Relaxed structures from a DFT study of the gas-phase reaction HfI4 + cyclo[OSiH2OSiH2OSiH2OSiH2] → Hf(OSiH2OSiH2OSiH2OSiH2I)I3; second reactant: a molecular model of a siloxane ring of four Si, surface modeled: silica

They can include metastable forms and fragments. Learned potentials proposed many of the starting structures.

A free molecule (8 H, 1 Hf, 4 I, 4 O and 4 Si atoms, singlet), relaxed in ωB97X-D3(BJ):
21
pbc="F F F"
Hf 2.103 0.169 -0.68
I 1.06 1.573 -2.711
I 4.618 1.036 -0.374
I 2.681 -2.148 -2.087
O 1.265 1.17 0.757
Si 0.14 1.667 1.816
H 0.244 0.872 3.063
H 0.301 3.115 2.072
O -1.363 1.388 1.214
Si -2.219 1.632 -0.151
H -3.651 1.728 0.201
H -1.738 2.833 -0.865
O -2.049 0.33 -1.14
Si -1.237 -1.035 -1.391
H -2.023 -2.201 -0.913
H -0.803 -1.185 -2.783
O 0.118 -1.08 -0.377
Si 0.349 -2.299 0.737
H -0.703 -2.205 1.766
H 0.426 -3.62 0.098
I 2.48 -1.742 1.747

The reactants' complex (8 H, 1 Hf, 4 I, 4 O and 4 Si atoms, singlet), relaxed in ωB97X-D3(BJ):
21
pbc="F F F"
Hf 2.045 1.877 0.246
I 0.765 1.055 2.478
I 0.518 3.56 -1.127
I 3.593 3.643 1.501
I 4.065 0.768 -1.171
O 0.06 -2.118 0.51
Si -1.307 -2.001 1.411
H -2.079 -3.237 1.165
H -0.955 -1.854 2.837
O -2.195 -0.732 0.924
Si -2.557 0.64 0.131
H -2.248 1.813 0.971
H -3.98 0.596 -0.262
O -1.67 0.731 -1.251
Si -0.302 0.172 -1.895
H -0.459 -1.245 -2.292
H 0.165 1.007 -3.006
O 0.898 0.112 -0.7
Si 1.373 -1.412 -0.112
H 2.413 -1.175 0.897
H 1.857 -2.2 -1.258
